Relaxed structures from a DFT study of CH3CCH adsorbed on Al/Rh-terminated RhAl(110)

They can include metastable forms and reference structures, such as a clean host or a free molecule. Learned potentials proposed many of the starting structures, and made any amorphous part.

A slab (Al32C3H4Rh32), relaxed in rev-vdW-DF2 with the first 32 atoms held:
71
Lattice="10.3569 0 0 -3.4523 9.7646 0 0 0 22.5" pbc="T T F"
Rh 0.863 1.221 6
Al 3.452 1.221 6
Rh 6.042 1.221 6
Al 8.631 1.221 6
Al 0 3.662 6
Rh 2.589 3.662 6
Al 5.178 3.662 6
Rh 7.768 3.662 6
Rh -0.863 6.103 6
Al 1.726 6.103 6
Rh 4.315 6.103 6
Al 6.905 6.103 6
Al -1.726 8.544 6
Rh 0.863 8.544 6
Al 3.452 8.544 6
Rh 6.042 8.544 6
Al 0 0 8.114
Rh 2.589 0 8.114
Al 5.178 0 8.114
Rh 7.768 0 8.114
Rh -0.863 2.441 8.114
Al 1.726 2.441 8.114
Rh 4.315 2.441 8.114
Al 6.905 2.441 8.114
Al -1.726 4.882 8.114
Rh 0.863 4.882 8.114
Al 3.452 4.882 8.114
Rh 6.042 4.882 8.114
Rh -2.589 7.324 8.114
Al 0 7.324 8.114
Rh 2.589 7.324 8.114
Al 5.179 7.324 8.114
Rh 0.862 1.221 10.19
Al 3.449 1.214 10.243
Rh 6.04 1.221 10.187
Al 8.633 1.228 10.243
Al -0.006 3.657 10.243
Rh 2.589 3.662 10.191
Al 5.176 3.662 10.248
Rh 7.747 3.677 10.206
Rh -0.864 6.104 10.187
Al 1.725 6.1 10.245
Rh 4.316 6.102 10.197
Al 6.904 6.105 10.248
Al -1.72 8.549 10.243
Rh 0.883 8.53 10.209
Al 3.454 8.546 10.245
Rh 6.041 8.544 10.191
Rh 7.769 0.018 12.242
Rh 4.312 2.424 12.244
Rh 0.846 4.875 12.242
Rh -2.574 7.333 12.244
Rh 2.589 0 12.254
Rh 9.491 2.443 12.254
Rh 6.039 4.885 12.298
Rh 2.59 7.323 12.285
Al 0.009 0.014 12.449
Al 1.716 2.428 12.449
Al 6.908 2.445 12.438
Al 3.416 4.832 12.409
Al 8.629 4.878 12.438
Al 0.001 7.331 12.443
Al 5.214 7.375 12.408
Al 1.72 9.761 12.443
C 4.906 5.688 13.913
C 3.761 6.495 13.851
H 3.334 6.797 14.819
C 5.463 5.3 15.262
H 5.504 4.205 15.359
H 6.495 5.667 15.367
H 4.851 5.71 16.084

A slab (Al32C3H4Rh32), relaxed in rev-vdW-DF2 with the first 32 atoms held:
71
Lattice="10.3569 0 0 -3.4523 9.7646 0 0 0 22.5" pbc="T T F"
Rh 0.863 1.221 6
Al 3.452 1.221 6
Rh 6.042 1.221 6
Al 8.631 1.221 6
Al 0 3.662 6
Rh 2.589 3.662 6
Al 5.178 3.662 6
Rh 7.768 3.662 6
Rh -0.863 6.103 6
Al 1.726 6.103 6
Rh 4.315 6.103 6
Al 6.905 6.103 6
Al -1.726 8.544 6
Rh 0.863 8.544 6
Al 3.452 8.544 6
Rh 6.042 8.544 6
Al 0 0 8.114
Rh 2.589 0 8.114
Al 5.178 0 8.114
Rh 7.768 0 8.114
Rh -0.863 2.441 8.114
Al 1.726 2.441 8.114
Rh 4.315 2.441 8.114
Al 6.905 2.441 8.114
Al -1.726 4.882 8.114
Rh 0.863 4.882 8.114
Al 3.452 4.882 8.114
Rh 6.042 4.882 8.114
Rh -2.589 7.324 8.114
Al 0 7.324 8.114
Rh 2.589 7.324 8.114
Al 5.179 7.324 8.114
Rh 0.841 1.233 10.211
Al 3.465 1.211 10.24
Rh 6.055 1.213 10.181
Rh 7.789 3.644 10.215
Al 0.001 3.661 10.226
Rh 2.57 3.679 10.212
Al 5.179 3.662 10.23
Rh -0.839 6.089 10.215
Rh 4.302 6.111 10.18
Al 6.892 6.112 10.24
Al -1.726 8.543 10.23
Rh 0.874 8.534 10.181
Rh 6.03 8.554 10.18
Al 8.627 1.215 10.261
Al 1.73 6.108 10.262
Al 3.452 8.544 10.252
Rh 4.345 2.445 12.234
Rh 6.009 4.878 12.234
Rh -2.596 7.356 12.235
Rh -0.857 9.736 12.234
Rh 7.772 0.007 12.268
Rh 2.584 7.317 12.268
Al 0.007 0.006 12.439
Al 5.171 0.005 12.426
Al 1.837 2.363 12.387
Rh -0.804 2.509 12.35
Al 6.911 2.451 12.442
Rh 0.819 4.803 12.351
Al 3.449 4.874 12.439
Al 8.507 4.97 12.392
Al -0.007 7.314 12.443
Al 5.186 7.318 12.426
C 0.549 3.272 13.931
C -0.571 4.066 13.852
H -1.102 4.441 14.741
H 2.102 2.188 15.044
C 1.206 2.806 15.211
H 0.487 2.207 15.791
H 1.509 3.682 15.805

A slab (Al32C3H4Rh32), relaxed in rev-vdW-DF2 with the first 32 atoms held:
71
Lattice="10.3569 0 0 -3.4523 9.7646 0 0 0 22.5" pbc="T T F"
Rh 0.863 1.221 6
Al 3.452 1.221 6
Rh 6.042 1.221 6
Al 8.631 1.221 6
Al 0 3.662 6
Rh 2.589 3.662 6
Al 5.178 3.662 6
Rh 7.768 3.662 6
Rh -0.863 6.103 6
Al 1.726 6.103 6
Rh 4.315 6.103 6
Al 6.905 6.103 6
Al -1.726 8.544 6
Rh 0.863 8.544 6
Al 3.452 8.544 6
Rh 6.042 8.544 6
Al 0 0 8.114
Rh 2.589 0 8.114
Al 5.178 0 8.114
Rh 7.768 0 8.114
Rh -0.863 2.441 8.114
Al 1.726 2.441 8.114
Rh 4.315 2.441 8.114
Al 6.905 2.441 8.114
Al -1.726 4.882 8.114
Rh 0.863 4.882 8.114
Al 3.452 4.882 8.114
Rh 6.042 4.882 8.114
Rh -2.589 7.324 8.114
Al 0 7.324 8.114
Rh 2.589 7.324 8.114
Al 5.179 7.324 8.114
Rh 0.859 1.222 10.183
Al 3.453 1.22 10.243
Rh 6.061 1.221 10.194
Al 0 3.661 10.249
Rh 2.583 3.665 10.182
Al 5.18 3.665 10.235
Rh 7.776 3.66 10.185
Rh -0.858 6.096 10.185
Rh 4.308 6.121 10.204
Al 6.906 6.101 10.243
Al -1.73 8.54 10.236
Rh 0.869 8.527 10.195
Rh 6.018 8.544 10.206
Al 8.636 1.23 10.25
Al 1.723 6.098 10.253
Al 3.447 8.55 10.264
Rh 2.562 0.005 12.243
Rh 4.301 2.465 12.242
Rh 6.034 4.875 12.236
Rh -2.592 7.332 12.236
Rh 7.68 0.013 12.338
Rh 9.49 2.441 12.26
Rh 0.863 4.887 12.259
Rh 2.56 7.411 12.325
Al 5.108 0.053 12.421
Al 1.722 2.443 12.43
Al 3.447 4.902 12.402
Al 8.62 4.89 12.424
Al 6.88 9.76 12.397
Al 6.895 2.452 12.463
Al -0.014 7.329 12.458
Al 5.218 7.286 12.522
C 3.701 7.595 14.09
C 4.404 8.751 14.153
H 3.551 6.939 14.961
H 6.166 9.416 15.208
C 5.08 9.306 15.373
H 8.15 0.55 15.589
H 4.922 8.658 16.251
